Relaxed point defects in Ba3Sr6Mg6Cu6P8As4 (C2/m)

Each is one defect in a periodic cell, named by the atoms that it adds and removes. Nearby atoms may have rearranged, and its site needn't be the most stable one. Unless it was free, the lattice is the bulk crystal's, which may come from another functional.

One interstitial P atom (As12Ba9Cu18Mg18P25Sr18, charge -1), relaxed in r2SCAN:
100
Lattice="-11.0586 -6.3884 -0.0041 -11.0586 6.3884 -0.0041 -0.0059 0 -16.1993" pbc="T T T"
Mg -9.794 -4.303 -15.253
Mg -13.476 -2.101 -15.282
Mg -6.106 -2.104 -15.253
Mg -17.227 -0.006 -15.252
Mg -9.817 -0.003 -15.276
Mg -13.477 2.092 -15.283
Mg -9.795 4.293 -15.252
Mg -2.482 -0.005 -15.249
Mg -6.106 2.094 -15.249
P -19.621 -0.005 -14.475
P -12.204 -0.004 -14.522
P -4.877 -0.006 -14.463
As -12.285 -4.243 -14.432
As -15.962 -2.157 -14.443
As -8.591 -2.159 -14.426
As -15.962 2.146 -14.444
As -8.592 2.151 -14.423
As -12.285 4.232 -14.432
Ba -14.568 -0.014 -12.494
Sr -18.421 -2.099 -12.377
Sr -11.047 -2.12 -12.416
Sr -3.655 -2.105 -12.409
Ba -22.053 -0.011 -12.371
Ba -7.314 0 -12.38
Sr -18.421 2.092 -12.383
Sr -11.047 2.111 -12.417
Sr -3.663 2.1 -12.407
P -16.89 0 -10.639
Cu -15.869 -2.199 -10.39
Cu -15.861 2.191 -10.394
Cu -12.257 -4.229 -10.263
P -9.804 -4.196 -10.267
P -13.435 -2.191 -10.259
P -6.063 -2.168 -10.269
Cu -8.651 -2.131 -10.28
Cu -8.661 2.116 -10.28
P -13.433 2.178 -10.267
P -6.066 2.155 -10.27
Cu -12.26 4.219 -10.261
P -9.809 4.181 -10.259
Cu -12.222 -0.011 -10.248
P -9.851 -0.009 -10.246
Cu -4.833 -0.006 -10.249
P -2.456 -0.006 -10.244
Cu -19.767 -0.001 -9.999
P -17.898 -0.01 -8.724
Sr -14.715 -4.255 -8.124
Sr -11.105 -2.123 -8.077
Ba -22.056 -0.005 -8.056
Ba -14.809 -0.005 -8.127
Ba -7.369 0.002 -8.08
Sr -11.108 2.114 -8.078
Sr -14.72 4.245 -8.12
Sr -7.472 -3.845 -7.99
Sr -7.479 3.816 -7.989
Cu -17.389 -0.018 -6.282
Cu -2.497 -0.007 -5.952
P -12.333 -4.218 -5.94
Cu -9.861 -4.219 -5.876
P -16.004 -2.229 -5.925
Cu -13.534 -2.178 -5.941
Cu -6.052 -2.1 -5.875
P -12.302 -0.003 -5.94
Cu -9.93 0 -5.902
P -4.864 -0.006 -5.932
Cu -6.016 2.087 -5.877
P -16.008 2.221 -5.927
Cu -13.538 2.173 -5.942
P -12.336 4.213 -5.94
Cu -9.869 4.212 -5.874
P -8.709 -2.111 -5.849
P -19.705 -0.005 -5.759
P -8.722 2.111 -5.847
Ba -14.857 -0.003 -3.874
Sr -18.412 -2.086 -3.836
Sr -11.075 -2.109 -3.777
Sr -3.665 -2.115 -3.771
Ba -7.393 0.006 -3.786
Ba -0.058 -0.003 -3.773
Sr -18.412 2.066 -3.836
Sr -11.078 2.101 -3.775
Sr -3.662 2.105 -3.768
As -9.811 -4.24 -1.759
As -6.117 -2.159 -1.763
As -13.499 -2.144 -1.78
As -13.501 2.136 -1.781
As -6.116 2.15 -1.759
As -9.811 4.231 -1.757
P -17.224 -0.006 -1.715
P -9.834 -0.003 -1.722
P -2.484 -0.003 -1.696
Mg -12.23 -0.004 -0.958
Mg -12.295 -4.294 -0.939
Mg -15.984 -2.091 -0.946
Mg -8.603 -2.107 -0.948
Mg -19.616 -0.005 -0.946
Mg -4.878 -0.005 -0.924
Mg -15.986 2.081 -0.947
Mg -8.602 2.099 -0.945
Mg -12.297 4.286 -0.939

One interstitial P atom (As12Ba9Cu18Mg18P25Sr18, charge -3), loosely relaxed in r2SCAN:
100
Lattice="-11.0586 -6.3884 -0.0041 -11.0586 6.3884 -0.0041 -0.0059 0 -16.1993" pbc="T T T"
P -14.741 -0.007 -16.167
Mg -9.818 -4.302 -15.257
Mg -2.49 0.002 -15.261
Mg -9.814 4.3 -15.257
Mg -6.132 -2.089 -15.225
Mg -13.553 -1.983 -15.166
Mg -17.124 -0.006 -15.201
Mg -9.87 -0.002 -15.227
Mg -13.541 1.987 -15.189
Mg -6.133 2.085 -15.221
P -19.61 -0.001 -14.495
P -4.877 -0.003 -14.47
As -12.321 -4.208 -14.449
As -8.621 -2.161 -14.428
As -8.623 2.156 -14.427
As -12.315 4.212 -14.448
As -16.08 -2.301 -14.186
P -12.09 0.002 -14.204
As -16.076 2.299 -14.194
Sr -11.038 -2.11 -12.383
Sr -3.69 -2.092 -12.384
Ba -22.09 0.006 -12.418
Ba -14.724 -0.006 -12.446
Ba -7.335 0 -12.397
Sr -18.46 2.114 -12.392
Sr -11.044 2.109 -12.382
Sr -3.7 2.089 -12.38
Sr -7.393 4.265 -12.383
Cu -12.297 -4.221 -10.258
Cu -15.983 -2.169 -10.26
Cu -15.986 2.162 -10.264
Cu -12.298 4.222 -10.255
P -9.795 -4.216 -10.231
P -13.482 -2.176 -10.226
Cu -8.601 -2.16 -10.231
P -6.117 -2.162 -10.177
Cu -19.608 0.002 -10.245
P -17.238 -0.003 -10.224
Cu -12.236 -0.004 -10.249
P -9.848 -0.003 -10.19
Cu -4.873 -0.004 -10.208
P -2.494 -0.002 -10.235
P -13.481 2.169 -10.225
Cu -8.602 2.156 -10.229
P -6.116 2.156 -10.174
P -9.795 4.216 -10.235
Ba -11.06 -6.387 -8.113
Sr -14.746 -4.24 -8.092
Sr -18.424 -2.127 -8.096
Sr -11.072 -2.129 -8.093
Ba -14.746 -0.005 -8.096
Ba -7.375 -0.004 -8.069
Sr -18.424 2.126 -8.096
Sr -11.069 2.128 -8.094
Sr -14.747 4.24 -8.095
P -12.318 -4.229 -6.009
P -16.013 -2.169 -5.965
P -19.645 0.001 -5.992
P -12.256 0.002 -5.965
Cu -9.884 0.004 -5.95
Cu -2.504 -0.002 -5.967
P -16.012 2.172 -5.968
P -8.638 2.173 -5.951
P -12.319 4.23 -6.006
Cu -9.833 -4.232 -5.949
Cu -13.507 -2.164 -5.918
P -8.639 -2.175 -5.949
Cu -6.142 -2.173 -5.935
Cu -17.257 -0.001 -5.95
P -4.884 -0.002 -5.942
Cu -13.51 2.165 -5.93
Cu -6.144 2.172 -5.938
Cu -9.831 4.232 -5.949
Sr -18.442 -2.11 -3.8
Sr -11.037 -2.114 -3.801
Sr -3.679 -2.095 -3.798
Ba -7.408 0.002 -3.772
Ba -0.047 0.004 -3.785
Sr -18.445 2.101 -3.799
Sr -11.034 2.119 -3.8
Sr -3.687 2.094 -3.801
Ba -14.785 0.006 -3.746
As -13.421 -2.294 -2.015
P -17.395 -0.002 -1.962
As -13.415 2.296 -1.992
As -9.816 -4.228 -1.757
As -9.812 4.231 -1.758
As -6.113 -2.185 -1.737
P -9.887 -0.003 -1.69
P -2.5 0.004 -1.709
As -6.117 2.175 -1.733
Mg -12.309 -4.291 -0.961
Mg -15.933 -1.988 -0.995
Mg -19.626 0.001 -0.959
Mg -12.379 -0.006 -0.997
Mg -15.931 1.979 -0.989
Mg -12.302 4.304 -0.961
Mg -8.617 -2.089 -0.926
Mg -4.887 -0.004 -0.917
Mg -8.621 2.086 -0.926

One interstitial P atom (As12Ba9Cu18Mg18P25Sr18, charge -2, atomic moments summing to 0.5 μB), relaxed in r2SCAN:
100
Lattice="-11.0586 -6.3884 -0.0041 -11.0586 6.3884 -0.0041 -0.0059 0 -16.1993" pbc="T T T"
P -14.745 -0.005 -16.194
Mg -9.821 -4.298 -15.254
Mg -17.187 -0.013 -15.251
Mg -2.491 0.002 -15.255
Mg -9.818 4.298 -15.255
Mg -6.12 -2.1 -15.234
Mg -13.529 -2.001 -15.195
Mg -9.838 -0.002 -15.221
Mg -13.51 2.005 -15.218
Mg -6.127 2.084 -15.225
P -19.625 0 -14.49
P -4.879 -0.009 -14.461
As -12.319 -4.212 -14.439
As -8.605 -2.17 -14.421
As -8.613 2.164 -14.42
As -12.316 4.216 -14.442
As -16.045 2.233 -14.257
As -16.063 -2.258 -14.234
P -12.091 0.001 -14.237
Sr -11.04 -2.111 -12.375
Sr -3.694 -2.103 -12.379
Ba -22.089 0 -12.405
Ba -14.709 -0.012 -12.402
Ba -7.335 0 -12.384
Sr -18.451 2.109 -12.385
Sr -11.039 2.111 -12.375
Sr -3.7 2.098 -12.375
Sr -7.396 4.268 -12.375
Cu -12.294 -4.224 -10.252
Cu -15.983 -2.171 -10.256
Cu -15.983 2.163 -10.258
P -9.793 -4.219 -10.233
P -13.479 -2.179 -10.22
Cu -8.601 -2.163 -10.229
P -6.113 -2.167 -10.191
Cu -19.607 -0.001 -10.236
P -17.237 -0.004 -10.225
Cu -12.229 -0.003 -10.24
P -9.847 -0.004 -10.191
Cu -4.871 -0.005 -10.213
P -2.493 -0.004 -10.24
P -13.478 2.17 -10.224
Cu -8.603 2.156 -10.224
P -6.112 2.157 -10.185
Cu -12.295 4.221 -10.25
P -9.794 4.214 -10.23
Sr -14.747 -4.245 -8.092
Sr -18.427 -2.129 -8.096
Sr -11.068 -2.13 -8.092
Ba -14.747 -0.003 -8.095
Ba -7.372 -0.002 -8.073
Ba -0.004 0.001 -8.105
Sr -18.427 2.127 -8.095
Sr -11.067 2.129 -8.092
Sr -14.746 4.244 -8.094
P -12.322 -4.225 -5.991
Cu -9.834 -4.229 -5.951
P -16.016 -2.17 -5.966
P -19.647 0.002 -5.994
Cu -17.264 -0.001 -5.956
P -12.257 0.003 -5.962
Cu -9.886 0.003 -5.954
Cu -2.506 0.002 -5.961
P -16.015 2.175 -5.97
P -8.64 2.174 -5.952
P -12.323 4.231 -5.996
Cu -9.832 4.232 -5.951
Cu -13.509 -2.165 -5.928
P -8.641 -2.172 -5.95
Cu -6.143 -2.17 -5.94
P -4.885 0.002 -5.939
Cu -13.51 2.168 -5.934
Cu -6.144 2.17 -5.942
Sr -18.448 -2.111 -3.811
Sr -11.041 -2.112 -3.804
Sr -3.68 -2.1 -3.805
Ba -14.793 0.008 -3.785
Ba -7.403 0.003 -3.786
Ba -0.043 0.003 -3.794
Sr -18.451 2.106 -3.811
Sr -11.037 2.119 -3.808
Sr -3.686 2.103 -3.802
As -13.43 2.257 -1.952
As -13.448 -2.235 -1.937
P -17.401 -0.003 -1.941
As -9.83 -4.219 -1.76
As -9.822 4.224 -1.761
As -6.115 -2.178 -1.742
P -9.867 -0.002 -1.696
P -2.497 0.008 -1.715
As -6.12 2.17 -1.739
Mg -15.979 -2.01 -0.969
Mg -19.657 0.002 -0.965
Mg -15.961 1.999 -0.985
Mg -12.308 4.304 -0.955
Mg -12.316 -4.288 -0.947
Mg -8.613 -2.092 -0.925
Mg -12.305 0.008 -0.944
Mg -4.885 -0.003 -0.921
Mg -8.617 2.09 -0.924

One interstitial As atom (As13Ba9Cu18Mg18P24Sr18, charge +1), loosely relaxed in r2SCAN:
100
Lattice="-11.0586 -6.3884 -0.0041 -11.0586 6.3884 -0.0041 -0.0059 0 -16.1993" pbc="T T T"
Mg -9.799 -4.217 -15.304
Mg -13.508 -2.064 -15.307
Mg -6.135 -2.06 -15.259
Mg -17.25 0.04 -15.326
Mg -9.884 0.031 -15.275
Mg -2.488 0.027 -15.314
Mg -13.525 2.102 -15.297
Mg -6.146 2.107 -15.292
Mg -9.849 4.337 -15.325
P -19.666 0.067 -14.561
As -12.272 -4.2 -14.5
As -16.003 -2.131 -14.47
P -12.286 0.013 -14.491
P -4.886 0.025 -14.505
As -8.649 2.188 -14.472
As -12.32 4.26 -14.487
As -8.611 -2.088 -14.41
As -16.011 2.161 -14.449
Sr -18.543 -1.961 -12.696
Sr -14.637 -4.299 -12.599
Sr -11.152 2.132 -12.517
Sr -14.716 4.252 -12.517
Ba -11.041 -6.364 -12.426
Sr -7.415 -4.258 -12.423
Sr -11.064 -2.093 -12.425
Ba -14.76 -0.018 -12.407
Ba -7.304 0.122 -12.371
Cu -12.303 -4.232 -10.263
P -9.816 -4.2 -10.253
Cu -15.938 -2.281 -10.259
P -6.157 -2.26 -10.255
P -13.499 -2.204 -10.253
Cu -8.617 -2.135 -10.262
Cu -4.673 -0.512 -10.251
Cu -19.614 -0.129 -10.252
P -17.285 -0.056 -10.255
P -2.391 -0.147 -10.254
Cu -12.317 -0.008 -10.252
P -9.948 -0.026 -10.258
P -13.502 2.143 -10.255
Cu -9.217 2.128 -10.26
Cu -15.949 2.168 -10.266
As -6.995 2.838 -10.26
Cu -12.339 4.189 -10.259
P -5.193 1.589 -10.237
P -9.984 4.266 -10.244
Ba -11.07 -6.354 -8.069
Sr -7.407 -4.224 -8.087
Sr -11.057 -2.108 -8.088
Ba -14.778 -0.007 -8.084
Ba -7.332 0.121 -8.125
Sr -11.148 2.161 -7.999
Sr -14.716 4.224 -8.002
Sr -14.608 -4.261 -7.901
Sr -18.541 -1.974 -7.811
P -8.631 -2.111 -5.991
Cu -9.878 0.034 -5.958
P -12.289 -4.168 -5.897
Cu -9.821 -4.159 -5.912
P -16.016 -2.138 -5.927
Cu -13.479 -2.11 -5.895
Cu -6.154 -2.115 -5.947
P -12.267 0.027 -5.933
P -4.886 0.023 -5.907
Cu -2.51 -0.014 -5.892
P -19.653 0.09 -5.877
Cu -17.259 0.098 -5.897
P -16.024 2.208 -5.941
Cu -13.529 2.175 -5.898
P -8.663 2.206 -5.912
Cu -6.136 2.202 -5.904
P -12.341 4.244 -5.897
Cu -9.892 4.243 -5.867
Ba -11.107 -6.34 -3.79
Sr -14.742 -4.255 -3.779
Sr -7.372 -4.211 -3.783
Sr -18.438 -2.075 -3.772
Sr -11.043 -2.06 -3.79
Sr -3.702 -2.082 -3.771
Ba -14.789 0.032 -3.807
Ba -7.416 0.029 -3.811
Sr -11.067 2.127 -3.772
As -9.809 -4.168 -1.794
As -13.509 -2.122 -1.797
As -6.134 -2.115 -1.765
P -17.243 0.034 -1.757
As -13.518 2.174 -1.785
As -6.14 2.183 -1.785
As -9.826 4.27 -1.8
P -9.871 0.034 -1.735
P -2.495 0.034 -1.745
Mg -12.298 -4.262 -0.985
Mg -16.001 -2.063 -0.976
Mg -12.264 0.024 -0.957
Mg -4.887 0.032 -0.954
Mg -19.646 0.051 -0.991
Mg -16.007 2.124 -0.966
Mg -8.633 2.123 -0.968
Mg -12.323 4.321 -0.985
Mg -8.612 -2.031 -0.945

One interstitial As atom (As13Ba9Cu18Mg18P24Sr18, charge +3), relaxed in r2SCAN:
100
Lattice="-11.0586 -6.3884 -0.0041 -11.0586 6.3884 -0.0041 -0.0059 0 -16.1993" pbc="T T T"
As -7.38 4.149 -16.195
Mg -9.853 -4.254 -15.279
Mg -13.431 -2.083 -15.295
Mg -9.899 -0.073 -15.315
Mg -13.497 2.08 -15.252
Mg -6.146 -2.11 -15.243
Mg -2.487 0.018 -15.237
Mg -17.196 0.137 -15.231
Mg -6.004 1.931 -15.175
Mg -10 4.332 -15.2
As -16.048 -2.147 -14.498
P -19.631 -0.047 -14.53
P -12.253 0.012 -14.475
As -8.567 2.217 -14.528
As -12.32 -4.23 -14.427
As -8.614 -2.152 -14.432
P -4.859 -0.072 -14.425
As -15.969 2.18 -14.406
As -12.368 4.237 -14.395
Sr -11.068 -2.109 -12.378
Ba -14.709 -0.004 -12.352
Ba -11.049 -6.375 -12.339
Sr -7.373 -4.248 -12.343
Sr -18.443 -2.095 -12.305
Sr -3.698 -2.117 -12.339
Ba -7.352 -0.017 -12.341
Sr -11.106 2.12 -12.34
Sr -3.669 2.08 -12.328
Cu -12.293 -4.218 -10.251
P -9.793 -4.213 -10.252
Cu -15.977 -2.171 -10.26
P -13.485 -2.177 -10.259
Cu -8.621 -2.156 -10.253
P -17.237 -0.002 -10.268
P -9.868 0.004 -10.27
Cu -15.987 2.161 -10.259
P -13.485 2.164 -10.251
Cu -8.624 2.159 -10.26
P -6.111 2.171 -10.266
Cu -12.306 4.225 -10.253
P -9.797 4.213 -10.264
P -6.115 -2.172 -10.247
Cu -19.612 0.017 -10.246
Cu -12.24 -0.009 -10.243
Cu -4.868 -0.005 -10.236
P -2.492 -0.002 -10.24
Sr -14.741 -4.255 -8.103
Sr -7.373 -4.247 -8.103
Sr -11.061 -2.132 -8.11
Ba -14.752 -0.002 -8.106
Ba -7.373 0.007 -8.102
Sr -11.064 2.132 -8.105
Sr -14.748 4.256 -8.099
Sr -7.376 4.258 -8.102
Ba -11.058 6.385 -8.103
P -12.323 -4.217 -5.959
Cu -9.821 -4.223 -5.954
Cu -13.501 -2.157 -5.953
P -8.635 -2.165 -5.959
Cu -6.128 -2.154 -5.95
Cu -17.256 0.019 -5.968
P -12.256 0.004 -5.966
Cu -9.879 -0.002 -5.969
Cu -2.508 -0.006 -5.963
P -16.014 2.183 -5.96
Cu -13.515 2.172 -5.96
P -16.013 -2.168 -5.943
P -19.629 0.006 -5.946
P -4.88 0.012 -5.937
P -8.638 2.179 -5.941
Cu -6.123 2.162 -5.946
P -12.323 4.217 -5.947
Cu -9.832 4.221 -5.948
Sr -14.702 -4.274 -3.869
Sr -7.376 -4.248 -3.862
Sr -18.426 -2.096 -3.908
Sr -11.048 -2.118 -3.867
Ba -14.762 0.025 -3.874
Ba -7.394 -0.012 -3.864
Ba -0.043 0.006 -3.854
Sr -11.081 2.08 -3.878
Sr -3.682 -2.106 -3.827
As -9.84 -4.208 -1.801
As -6.136 -2.151 -1.774
As -13.442 -2.149 -1.815
P -9.891 -0.072 -1.782
As -13.49 2.158 -1.784
P -17.235 -0.043 -1.684
P -2.495 0.013 -1.729
As -6.182 2.218 -1.681
As -9.764 4.237 -1.71
Mg -12.312 -4.307 -0.958
Mg -15.812 -2.055 -1.008
Mg -8.603 -2.11 -0.963
Mg -12.263 0.019 -0.969
Mg -19.672 0.133 -0.986
Mg -8.742 1.931 -1.034
Mg -4.851 -0.072 -0.896
Mg -15.956 2.134 -0.93
Mg -12.378 4.304 -0.915

One interstitial As atom (As13Ba9Cu18Mg18P24Sr18, charge -1), loosely relaxed in r2SCAN:
100
Lattice="-11.0586 -6.3884 -0.0041 -11.0586 6.3884 -0.0041 -0.0059 0 -16.1993" pbc="T T T"
Mg -9.801 -4.299 -15.309
Mg -13.488 -2.1 -15.321
Mg -6.112 -2.099 -15.3
Mg -17.231 -0.003 -15.299
Mg -9.84 -0.001 -15.33
Mg -2.484 -0.001 -15.305
Mg -13.487 2.097 -15.32
Mg -6.113 2.093 -15.302
Mg -9.802 4.3 -15.309
P -12.228 -0.001 -14.558
As -12.289 -4.242 -14.477
As -15.972 -2.157 -14.478
As -8.606 -2.149 -14.484
P -19.625 0 -14.536
P -4.878 -0.003 -14.515
As -15.972 2.149 -14.479
As -8.607 2.148 -14.485
As -12.289 4.239 -14.479
Sr -7.391 -4.261 -12.458
Sr -11.062 -2.109 -12.47
Sr -3.657 -2.098 -12.466
Ba -14.602 -0.003 -12.512
Sr -11.063 2.113 -12.471
Sr -3.662 2.091 -12.463
Sr -7.398 4.263 -12.457
Ba -22.018 -0.013 -12.421
Ba -7.322 -0.004 -12.447
As -17.038 0.004 -10.627
Cu -15.862 -2.272 -10.395
Cu -15.858 2.268 -10.405
Cu -12.246 -4.225 -10.316
P -9.797 -4.177 -10.333
P -13.449 -2.191 -10.305
Cu -8.68 -2.1 -10.349
P -6.051 -2.125 -10.342
Cu -12.243 0.005 -10.28
P -9.869 -0.004 -10.298
Cu -4.825 -0.004 -10.303
P -2.438 -0.006 -10.294
Cu -8.679 2.096 -10.346
P -6.052 2.12 -10.341
P -13.443 2.181 -10.308
Cu -12.25 4.224 -10.312
P -9.797 4.169 -10.321
Cu -19.698 0.007 -10.105
P -18.065 -0.01 -8.529
Sr -14.694 -4.272 -8.157
Sr -14.693 4.267 -8.159
Sr -7.434 -3.732 -8.082
Sr -11.111 -2.116 -8.118
Ba -21.98 -0.002 -8.113
Ba -14.851 0.003 -8.147
Ba -7.371 -0.001 -8.123
Sr -11.108 2.124 -8.117
Sr -7.434 3.755 -8.092
Cu -17.392 -0.001 -6.259
P -12.322 -4.215 -5.995
P -15.999 -2.226 -5.964
Cu -13.538 -2.177 -5.981
P -12.305 0.006 -5.993
Cu -9.929 0.004 -5.956
P -4.854 0.007 -5.987
Cu -2.476 -0.002 -6.01
P -15.997 2.236 -5.964
Cu -13.534 2.18 -5.981
P -12.321 4.223 -5.996
Cu -9.846 -4.211 -5.925
P -8.715 -2.104 -5.891
Cu -6.003 -2.079 -5.924
P -8.705 2.117 -5.902
Cu -6.025 2.095 -5.928
Cu -9.841 4.219 -5.927
P -19.713 0.002 -5.748
Sr -18.412 -2.083 -3.878
Ba -14.864 0.01 -3.919
Sr -18.406 2.082 -3.882
Sr -11.075 -2.105 -3.833
Sr -3.656 -2.107 -3.818
Ba -7.393 0.011 -3.842
Ba -0.066 -0.007 -3.825
Sr -11.071 2.112 -3.833
Sr -3.666 2.104 -3.823
As -9.816 -4.231 -1.808
As -6.118 -2.154 -1.805
As -13.505 -2.143 -1.822
P -17.225 -0.001 -1.758
P -9.848 0.001 -1.776
As -13.504 2.142 -1.82
As -6.118 2.153 -1.807
As -9.816 4.234 -1.807
P -2.487 0.002 -1.745
Mg -12.299 -4.29 -0.983
Mg -15.991 -2.087 -0.989
Mg -8.609 -2.098 -0.999
Mg -19.619 0 -0.999
Mg -12.243 -0.001 -1.001
Mg -4.88 0 -0.974
Mg -15.99 2.083 -0.99
Mg -8.609 2.099 -1.001
Mg -12.298 4.291 -0.985

One interstitial As atom (As13Ba9Cu18Mg18P24Sr18, charge -3), loosely relaxed in r2SCAN:
100
Lattice="-11.0586 -6.3884 -0.0041 -11.0586 6.3884 -0.0041 -0.0059 0 -16.1993" pbc="T T T"
As -14.745 0.008 -16.165
Mg -9.816 -4.301 -15.258
Mg -2.49 0.002 -15.261
Mg -9.813 4.3 -15.258
Mg -6.131 -2.091 -15.219
Mg -13.521 -2.015 -15.165
Mg -17.169 0.003 -15.185
Mg -9.862 -0.001 -15.22
Mg -13.518 2.022 -15.158
Mg -6.137 2.077 -15.221
P -19.62 0 -14.492
P -4.875 -0.005 -14.471
As -12.312 -4.218 -14.442
As -8.621 -2.164 -14.427
As -8.623 2.159 -14.425
As -12.309 4.224 -14.444
As -16.085 -2.304 -14.198
P -12.082 0.003 -14.196
As -16.074 2.298 -14.176
Sr -7.397 -4.271 -12.374
Sr -11.039 -2.102 -12.372
Sr -3.692 -2.088 -12.373
Ba -22.089 0.002 -12.404
Ba -14.717 -0.014 -12.439
Ba -7.334 -0.003 -12.392
Sr -11.039 2.108 -12.371
Sr -3.698 2.092 -12.376
Sr -7.391 4.265 -12.377
Cu -12.299 -4.219 -10.257
Cu -15.98 -2.165 -10.26
Cu -15.981 2.165 -10.266
Cu -12.296 4.222 -10.252
P -9.794 -4.214 -10.229
P -13.482 -2.173 -10.223
Cu -8.601 -2.157 -10.227
P -6.117 -2.159 -10.171
Cu -19.604 -0.005 -10.242
P -17.235 -0.002 -10.222
Cu -12.236 0.002 -10.247
P -9.846 0 -10.183
Cu -4.873 -0.001 -10.206
P -2.495 0.002 -10.232
P -13.481 2.171 -10.225
Cu -8.601 2.157 -10.225
P -6.114 2.158 -10.174
P -9.793 4.217 -10.23
Ba -11.06 -6.385 -8.114
Sr -14.745 -4.239 -8.093
Sr -18.422 -2.128 -8.096
Sr -11.073 -2.131 -8.094
Ba -14.745 -0.002 -8.097
Ba -7.373 -0.004 -8.067
Sr -18.422 2.125 -8.096
Sr -11.072 2.128 -8.092
Sr -14.746 4.239 -8.094
P -12.319 -4.23 -6.007
Cu -9.834 -4.234 -5.951
P -16.013 -2.173 -5.965
P -8.641 -2.179 -5.953
P -19.645 -0.002 -5.996
P -12.257 -0.002 -5.963
Cu -2.502 0.002 -5.969
P -16.013 2.17 -5.965
P -8.641 2.172 -5.954
P -12.321 4.229 -6.012
Cu -9.833 4.233 -5.951
Cu -13.51 -2.168 -5.92
Cu -6.143 -2.175 -5.936
Cu -17.257 -0.005 -5.948
Cu -9.887 -0.006 -5.948
P -4.882 -0.001 -5.946
Cu -13.511 2.164 -5.924
Cu -6.142 2.167 -5.939
Sr -18.448 -2.114 -3.809
Sr -11.041 -2.123 -3.803
Sr -3.682 -2.09 -3.81
Ba -7.398 0.004 -3.783
Ba -0.047 0.002 -3.788
Sr -18.454 2.101 -3.809
Sr -11.037 2.123 -3.812
Sr -3.687 2.091 -3.801
Ba -14.786 -0.002 -3.749
As -13.422 -2.293 -1.994
P -17.405 -0.004 -1.971
As -13.414 2.298 -2.007
As -9.816 -4.226 -1.757
As -9.814 4.227 -1.758
As -6.119 -2.173 -1.74
P -9.874 -0.002 -1.695
P -2.501 0.001 -1.707
As -6.124 2.165 -1.742
Mg -12.304 -4.301 -0.964
Mg -15.967 -2.02 -0.999
Mg -19.636 0 -0.968
Mg -12.336 0.007 -1.009
Mg -15.956 2.013 -1.022
Mg -12.303 4.302 -0.967
Mg -8.617 -2.09 -0.923
Mg -4.887 -0.003 -0.918
Mg -8.62 2.087 -0.925

One interstitial As atom (As13Ba9Cu18Mg18P24Sr18, charge +2, atomic moments summing to 0.5 μB), loosely relaxed in r2SCAN:
100
Lattice="-11.0586 -6.3884 -0.0041 -11.0586 6.3884 -0.0041 -0.0059 0 -16.1993" pbc="T T T"
As -7.468 4.124 -16.115
Mg -13.487 -2.064 -15.301
Mg -6.145 -2.114 -15.261
Mg -9.902 0.001 -15.335
Mg -5.985 1.932 -15.305
Mg -13.507 2.085 -15.25
Mg -9.888 -4.179 -15.24
Mg -2.482 0.011 -15.249
Mg -17.269 0.105 -15.217
Mg -9.968 4.449 -15.135
As -16.067 -2.159 -14.491
P -4.862 -0.071 -14.457
P -12.26 0.019 -14.479
As -8.553 2.251 -14.527
As -12.361 -4.203 -14.422
As -8.621 -2.075 -14.439
P -19.703 0.14 -14.396
As -15.985 2.163 -14.413
As -12.357 4.237 -14.38
Sr -7.397 -4.217 -12.351
Sr -11.078 -2.084 -12.384
Sr -3.711 -2.108 -12.352
Ba -14.727 -0.01 -12.362
Ba -7.341 0.027 -12.356
Ba -11.087 -6.337 -12.319
Sr -18.449 -2.064 -12.317
Sr -11.104 2.128 -12.343
Sr -3.702 2.095 -12.348
Cu -15.985 -2.158 -10.255
P -13.494 -2.164 -10.255
Cu -8.627 -2.138 -10.253
P -17.244 0.014 -10.257
P -9.87 0.019 -10.272
Cu -15.994 2.171 -10.259
P -13.492 2.17 -10.254
Cu -8.624 2.179 -10.257
P -6.12 2.189 -10.252
Cu -12.313 4.23 -10.25
P -9.807 4.227 -10.26
Cu -12.308 -4.199 -10.239
P -9.806 -4.192 -10.23
P -6.121 -2.157 -10.248
Cu -19.622 0.032 -10.243
Cu -12.247 -0.001 -10.245
Cu -4.878 0.003 -10.229
P -2.51 0.009 -10.225
Sr -14.743 -4.258 -8.099
Sr -7.376 -4.251 -8.105
Sr -11.063 -2.131 -8.105
Ba -14.749 -0.001 -8.104
Ba -7.378 0.005 -8.102
Sr -11.063 2.131 -8.103
Sr -14.748 4.251 -8.102
Sr -7.374 4.257 -8.098
Ba -11.06 6.385 -8.101
P -12.309 -4.231 -5.959
Cu -9.819 -4.238 -5.956
P -16.001 -2.18 -5.956
Cu -13.499 -2.17 -5.953
P -8.636 -2.19 -5.979
Cu -6.125 -2.184 -5.968
P -19.62 -0.015 -5.952
Cu -17.25 -0.004 -5.97
P -12.255 -0.004 -5.959
Cu -9.881 -0.015 -5.97
P -4.867 -0.016 -5.972
Cu -2.492 -0.023 -5.962
P -16.008 2.162 -5.965
Cu -13.51 2.162 -5.956
Cu -6.114 2.147 -5.95
P -8.631 2.163 -5.943
P -12.311 4.205 -5.944
Cu -9.818 4.206 -5.948
Sr -18.397 -2.127 -3.873
Sr -11.05 -2.127 -3.852
Ba -7.376 -0.07 -3.895
Ba -14.776 0.011 -3.859
Sr -11.062 2.081 -3.862
Sr -3.628 2.078 -3.863
Sr -18.434 2.106 -3.849
Sr -14.727 4.262 -3.833
Ba -11.062 6.376 -3.838
As -9.845 -4.199 -1.778
As -6.131 -2.203 -1.785
As -13.476 -2.15 -1.805
P -9.875 -0.04 -1.785
As -6.042 2.035 -1.845
As -13.484 2.154 -1.781
P -17.246 -0.041 -1.692
P -2.429 -0.033 -1.726
As -9.718 4.24 -1.67
Mg -8.584 1.928 -1.087
Mg -12.322 -4.301 -0.953
Mg -15.91 -2.134 -1.029
Mg -8.604 -2.091 -0.964
Mg -4.809 -0.129 -0.967
Mg -12.262 0.009 -0.972
Mg -19.659 0.153 -0.905
Mg -15.964 2.084 -0.933
Mg -12.316 4.27 -0.899
